Relaxed crystal structures

Mg30CdFeO32 (P4/mmm), relaxed in r2SCAN+U:
{"group": "P4/mmm", "cell": {"a": 8.471, "c": 8.448}, "sites": [["Mg", "1a", 0, 0, 0], ["Mg", "1b", 0, 0, 0.5], ["Mg", "2e", 0, 0.5, 0.5], ["Mg", "2f", 0, 0.5, 0], ["Mg", "4j", 0.2476, 0.2476, 0], ["Mg", "4k", 0.2502, 0.2502, 0.5], ["Mg", "8s", 0.2496, 0, 0.2505], ["Mg", "8t", 0.2461, 0.5, 0.2523], ["Cd", "1c", 0.5, 0.5, 0], ["Fe", "1d", 0.5, 0.5, 0.5], ["O", "2g", 0, 0, 0.2501], ["O", "2h", 0.5, 0.5, 0.2631], ["O", "4i", 0, 0.5, 0.2507], ["O", "4l", 0.2481, 0, 0], ["O", "4m", 0.2486, 0, 0.5], ["O", "4n", 0.2369, 0.5, 0], ["O", "4o", 0.2412, 0.5, 0.5], ["O", "8r", 0.2507, 0.2507, 0.2497]]}

KFeSi3O8 (P-1), relaxed in r2SCAN+U:
{"group": "P-1", "cell": {"a": 7.644, "b": 8.126, "c": 7.377, "alpha": 104.27, "beta": 103.55, "gamma": 113.28}, "sites": [["K", "2i", 0.2882, 0.2662, 0.1344], ["Fe", "2i", 0.82, 0.1978, 0.2098], ["Si", "2i", 0.1866, 0.8332, 0.2444], ["Si", "2i", 0.5844, 0.8279, 0.3362], ["Si", "2i", 0.811, 0.5931, 0.3546], ["O", "2i", 0.8625, 0.1402, 0.9664], ["O", "2i", 0.6204, 0.6399, 0.288], ["O", "2i", 0.6647, 0.9533, 0.2087], ["O", "2i", 0.9723, 0.695, 0.2554], ["O", "2i", 0.7061, 0.3611, 0.2519], ["O", "2i", 0.3372, 0.7377, 0.2749], ["O", "2i", 0.0844, 0.3202, 0.404], ["O", "2i", 0.3004, 0.048, 0.4219]]}

FeB7As8O32 (I-4), relaxed in r2SCAN+U:
{"group": "I-4", "cell": {"a": 9.108, "c": 13.789}, "sites": [["Fe", "2a", 0, 0, 0], ["B", "2b", 0, 0, 0.5], ["B", "4f", 0, 0.5, 0.0009], ["B", "8g", 0.2623, 0.2555, 0.2563], ["As", "8g", 0.2647, 0.0141, 0.1309], ["As", "8g", 0.2479, -0.0029, 0.6266], ["O", "8g", 0.139, 0.1074, 0.0679], ["O", "8g", 0.1129, 0.0729, 0.5592], ["O", "8g", 0.1126, 0.5722, 0.0605], ["O", "8g", 0.0715, 0.389, 0.9403], ["O", "8g", 0.3742, 0.3284, 0.3155], ["O", "8g", 0.147, 0.1775, 0.3119], ["O", "8g", 0.3448, 0.141, 0.2029], ["O", "8g", 0.1863, 0.3667, 0.1974]]}

FeAl8(AsO4)9 (C2), relaxed in r2SCAN+U:
{"group": "C2", "cell": {"a": 8.782, "b": 15.074, "c": 11.298, "beta": 89.99}, "sites": [["Fe", "2a", 0, 0.1495, 0], ["Al", "2a", 0, 0.4859, 0], ["Al", "2a", 0, 0.8191, 0], ["Al", "4c", 0.2289, 0.9244, 0.3362], ["Al", "4c", 0.23, 0.2571, 0.333], ["Al", "4c", 0.2286, 0.5901, 0.3334], ["As", "2b", 0, 0.152, 0.5], ["As", "2b", 0, 0.484, 0.5], ["As", "2b", 0, 0.8189, 0.5], ["As", "4c", 0.2292, 0.9241, 0.8347], ["As", "4c", 0.2323, 0.2583, 0.8305], ["As", "4c", 0.2205, 0.5896, 0.8302], ["O", "4c", 0.1583, 0.0788, 0.0556], ["O", "4c", 0.1484, 0.4189, 0.0514], ["O", "4c", 0.1474, 0.7522, 0.0543], ["O", "4c", 0.055, 0.8837, 0.3871], ["O", "4c", 0.0575, 0.216, 0.3872], ["O", "4c", 0.0562, 0.5482, 0.3869], ["O", "4c", 0.7877, 0.0337, 0.7129], ["O", "4c", 0.7964, 0.3649, 0.7203], ["O", "4c", 0.8006, 0.6987, 0.7167], ["O", "4c", 0.1407, 0.0868, 0.5492], ["O", "4c", 0.1416, 0.4184, 0.5462], ["O", "4c", 0.1415, 0.754, 0.5482], ["O", "4c", 0.0613, 0.8851, 0.8814], ["O", "4c", 0.0613, 0.2205, 0.8731], ["O", "4c", 0.052, 0.5511, 0.8772], ["O", "4c", 0.7963, 0.0284, 0.2124], ["O", "4c", 0.7909, 0.3633, 0.2138], ["O", "4c", 0.7991, 0.6954, 0.2123]]}

FeAl7(BAs4O16)(AsO4)5 (C2), relaxed in r2SCAN+U:
{"group": "C2", "cell": {"a": 8.648, "b": 15.025, "c": 11.15, "beta": 90.07}, "sites": [["Fe", "2a", 0, 0.1472, 0], ["B", "2a", 0, 0.4904, 0], ["Al", "2a", 0, 0.8187, 0], ["Al", "4c", 0.2299, 0.9254, 0.3352], ["Al", "4c", 0.2293, 0.2561, 0.3234], ["Al", "4c", 0.2251, 0.5904, 0.3345], ["As", "2b", 0, 0.1511, 0.5], ["As", "2b", 0, 0.4836, 0.5], ["As", "2b", 0, 0.8208, 0.5], ["As", "4c", 0.2487, 0.9282, 0.8453], ["As", "4c", 0.2286, 0.2579, 0.8274], ["As", "4c", 0.2076, 0.5867, 0.841], ["O", "4c", 0.1647, 0.0764, 0.0467], ["O", "4c", 0.1295, 0.4318, 0.0352], ["O", "4c", 0.1465, 0.7509, 0.0579], ["O", "4c", 0.0522, 0.8859, 0.3846], ["O", "4c", 0.0566, 0.2139, 0.3837], ["O", "4c", 0.0482, 0.5482, 0.3834], ["O", "4c", 0.7765, 0.0334, 0.7202], ["O", "4c", 0.8173, 0.3612, 0.7368], ["O", "4c", 0.7997, 0.7006, 0.7107], ["O", "4c", 0.1437, 0.0846, 0.5463], ["O", "4c", 0.1473, 0.4183, 0.5404], ["O", "4c", 0.1434, 0.757, 0.5528], ["O", "4c", 0.0789, 0.888, 0.8908], ["O", "4c", 0.056, 0.2183, 0.87], ["O", "4c", 0.0369, 0.547, 0.8932], ["O", "4c", 0.7889, 0.0288, 0.2114], ["O", "4c", 0.7962, 0.3634, 0.214], ["O", "4c", 0.8121, 0.6926, 0.2052]]}

FeAl5B3As8O32(AsO4) (C2), relaxed in r2SCAN+U:
{"group": "C2", "cell": {"a": 8.56, "b": 14.59, "c": 10.888, "beta": 89.11}, "sites": [["Fe", "2a", 0, 0.1452, 0], ["B", "2a", 0, 0.4836, 0], ["Al", "2a", 0, 0.8166, 0], ["B", "4c", 0.2425, 0.9246, 0.3445], ["Al", "4c", 0.2299, 0.2573, 0.3224], ["Al", "4c", 0.2249, 0.5909, 0.3336], ["As", "2b", 0, 0.1431, 0.5], ["As", "2b", 0, 0.4736, 0.5], ["As", "2b", 0, 0.8356, 0.5], ["As", "4c", 0.249, 0.9295, 0.8472], ["As", "4c", 0.2276, 0.266, 0.8172], ["As", "4c", 0.212, 0.5742, 0.8283], ["O", "4c", 0.1463, 0.064, 0.0674], ["O", "4c", 0.1324, 0.4241, 0.03], ["O", "4c", 0.1509, 0.7541, 0.0647], ["O", "4c", 0.0829, 0.9006, 0.3871], ["O", "4c", 0.0596, 0.2096, 0.3836], ["O", "4c", 0.0521, 0.5412, 0.3828], ["O", "4c", 0.7609, 0.0218, 0.6935], ["O", "4c", 0.8239, 0.366, 0.7321], ["O", "4c", 0.799, 0.7067, 0.6974], ["O", "4c", 0.1415, 0.0751, 0.5505], ["O", "4c", 0.1472, 0.4071, 0.5523], ["O", "4c", 0.13, 0.7672, 0.5648], ["O", "4c", 0.0758, 0.885, 0.8835], ["O", "4c", 0.0556, 0.2249, 0.8694], ["O", "4c", 0.0385, 0.5413, 0.8912], ["O", "4c", 0.7849, 0.0371, 0.1976], ["O", "4c", 0.7925, 0.375, 0.2314], ["O", "4c", 0.8094, 0.685, 0.208]]}

FeAlB2As4O16 (I-4), relaxed in r2SCAN+U:
{"group": "I-4", "cell": {"a": 6.82, "c": 14.197}, "sites": [["Fe", "2a", 0, 0, 0], ["B", "2b", 0, 0, 0.5], ["Al", "2c", 0, 0.5, 0.25], ["B", "2d", 0, 0.5, 0.75], ["As", "8g", 0.2898, 0.7595, 0.1257], ["O", "8g", 0.2381, 0.9593, 0.0618], ["O", "8g", 0.3334, 0.5589, 0.0589], ["O", "8g", 0.4847, 0.8166, 0.1947], ["O", "8g", 0.0872, 0.7005, 0.1858]]}

FeGa7(BAs4O16)(AsO4)5 (C2), relaxed in r2SCAN:
{"group": "C2", "cell": {"a": 8.612, "b": 14.931, "c": 11.291, "beta": 89.8}, "sites": [["Fe", "2a", 0, 0.1481, 0], ["B", "2a", 0, 0.4892, 0], ["Ga", "2a", 0, 0.816, 0], ["Ga", "4c", 0.2264, 0.9271, 0.3351], ["Ga", "4c", 0.2286, 0.2571, 0.3225], ["Ga", "4c", 0.2228, 0.593, 0.3358], ["As", "2b", 0, 0.1507, 0.5], ["As", "2b", 0, 0.4818, 0.5], ["As", "2b", 0, 0.8178, 0.5], ["As", "4c", 0.2493, 0.9307, 0.8455], ["As", "4c", 0.2242, 0.2598, 0.8288], ["As", "4c", 0.2078, 0.5884, 0.8432], ["O", "4c", 0.1631, 0.0764, 0.0469], ["O", "4c", 0.1303, 0.4308, 0.0353], ["O", "4c", 0.1563, 0.7451, 0.055], ["O", "4c", 0.0386, 0.8835, 0.3818], ["O", "4c", 0.0434, 0.2138, 0.3808], ["O", "4c", 0.0356, 0.5467, 0.3808], ["O", "4c", 0.7818, 0.0415, 0.7196], ["O", "4c", 0.8247, 0.3684, 0.7344], ["O", "4c", 0.8005, 0.7097, 0.7081], ["O", "4c", 0.1476, 0.0823, 0.5372], ["O", "4c", 0.1513, 0.4156, 0.5332], ["O", "4c", 0.1474, 0.752, 0.5443], ["O", "4c", 0.076, 0.889, 0.8842], ["O", "4c", 0.0502, 0.2184, 0.8684], ["O", "4c", 0.0376, 0.5458, 0.8942], ["O", "4c", 0.7912, 0.0341, 0.204], ["O", "4c", 0.7979, 0.3684, 0.204], ["O", "4c", 0.8208, 0.696, 0.1976]]}

FeGa7(BAs4O16)(AsO4)5 (C2), relaxed in r2SCAN+U:
{"group": "C2", "cell": {"a": 8.613, "b": 14.927, "c": 11.293, "beta": 89.78}, "sites": [["Fe", "2a", 0, 0.1481, 0], ["B", "2a", 0, 0.4891, 0], ["Ga", "2a", 0, 0.8159, 0], ["Ga", "4c", 0.2264, 0.9272, 0.3352], ["Ga", "4c", 0.2287, 0.2571, 0.3225], ["Ga", "4c", 0.2228, 0.5929, 0.3357], ["As", "2b", 0, 0.1506, 0.5], ["As", "2b", 0, 0.4818, 0.5], ["As", "2b", 0, 0.8178, 0.5], ["As", "4c", 0.2494, 0.9307, 0.8456], ["As", "4c", 0.2243, 0.2599, 0.8287], ["As", "4c", 0.2076, 0.5883, 0.8432], ["O", "4c", 0.1637, 0.0762, 0.0471], ["O", "4c", 0.1302, 0.4306, 0.0353], ["O", "4c", 0.1565, 0.7451, 0.055], ["O", "4c", 0.0386, 0.8835, 0.3819], ["O", "4c", 0.0436, 0.2138, 0.3808], ["O", "4c", 0.0357, 0.5466, 0.3809], ["O", "4c", 0.7814, 0.0416, 0.7193], ["O", "4c", 0.8246, 0.3685, 0.7344], ["O", "4c", 0.8008, 0.7097, 0.7081], ["O", "4c", 0.1474, 0.0822, 0.5373], ["O", "4c", 0.1513, 0.4155, 0.5332], ["O", "4c", 0.1474, 0.752, 0.5444], ["O", "4c", 0.076, 0.889, 0.8843], ["O", "4c", 0.0504, 0.2184, 0.8678], ["O", "4c", 0.0374, 0.5457, 0.8941], ["O", "4c", 0.7912, 0.0342, 0.2038], ["O", "4c", 0.7978, 0.3685, 0.2041], ["O", "4c", 0.8208, 0.696, 0.1974]]}

FeGa7(BAs4O16)(AsO4)5 (P1), relaxed in r2SCAN+U:
{"group": "P1", "cell": {"a": 8.535, "b": 8.633, "c": 11.308, "alpha": 90.09, "beta": 90.09, "gamma": 60.62}, "sites": [["Fe", "1a", 0.4826, 0.4837, 0.6778], ["B", "1a", 0.49, 0.021, 0.0016], ["Ga", "1a", 0.1499, 0.6992, -0.0004], ["Ga", "1a", 0.8168, 0.3662, -0.0004], ["Ga", "1a", 0.1528, 0.1467, 0.6668], ["Ga", "1a", 0.6998, 0.1465, 0.3327], ["Ga", "1a", 0.0286, 0.4862, 0.32], ["Ga", "1a", 0.8147, 0.8136, 0.6646], ["Ga", "1a", 0.3693, 0.8145, 0.3347], ["As", "1a", 0.1456, 0.7013, 0.4971], ["As", "1a", 0.4833, 0.0336, 0.5003], ["As", "1a", 0.8206, 0.3622, 0.498], ["As", "1a", 0.1783, 0.1393, 0.1557], ["As", "1a", 0.6855, 0.1338, 0.8465], ["As", "1a", 0.4794, 0.4813, 0.1694], ["As", "1a", 0.0366, 0.4829, 0.8291], ["As", "1a", 0.7993, 0.822, 0.1545], ["As", "1a", 0.3753, 0.8256, 0.8469], ["O", "1a", 0.2396, 0.8442, 0.9597], ["O", "1a", 0.9168, 0.8411, 0.0422], ["O", "1a", 0.5671, 0.1348, 0.9676], ["O", "1a", 0.3012, 0.1382, 0.0371], ["O", "1a", 0.9054, 0.5077, 0.9467], ["O", "1a", 0.5872, 0.505, 0.0522], ["O", "1a", 0.922, 0.2327, 0.6166], ["O", "1a", 0.8464, 0.2335, 0.379], ["O", "1a", 0.2506, 0.5727, 0.6148], ["O", "1a", 0.1675, 0.5793, 0.3757], ["O", "1a", 0.5804, 0.905, 0.6198], ["O", "1a", 0.513, 0.9055, 0.3806], ["O", "1a", 0.8265, 0.9213, 0.2749], ["O", "1a", 0.2489, 0.9229, 0.7262], ["O", "1a", 0.1926, 0.2642, 0.2658], ["O", "1a", 0.5453, 0.2574, 0.7372], ["O", "1a", 0.5072, 0.5843, 0.2876], ["O", "1a", 0.9069, 0.5827, 0.7102], ["O", "1a", 0.231, 0.8351, 0.4636], ["O", "1a", 0.9292, 0.8364, 0.5345], ["O", "1a", 0.5713, 0.1647, 0.4671], ["O", "1a", 0.2656, 0.165, 0.5338], ["O", "1a", 0.9052, 0.4932, 0.4556], ["O", "1a", 0.6068, 0.492, 0.5419], ["O", "1a", 0.9623, 0.2232, 0.1168], ["O", "1a", 0.8171, 0.2205, 0.8826], ["O", "1a", 0.263, 0.5625, 0.1294], ["O", "1a", 0.171, 0.5667, 0.8673], ["O", "1a", 0.5846, 0.9067, 0.1058], ["O", "1a", 0.5042, 0.9126, 0.895], ["O", "1a", 0.8293, 0.9295, 0.7958], ["O", "1a", 0.2376, 0.9351, 0.2059], ["O", "1a", 0.1687, 0.2687, 0.7943], ["O", "1a", 0.5604, 0.2678, 0.2062], ["O", "1a", 0.5112, 0.6146, 0.8028], ["O", "1a", 0.8728, 0.6101, 0.1976]]}
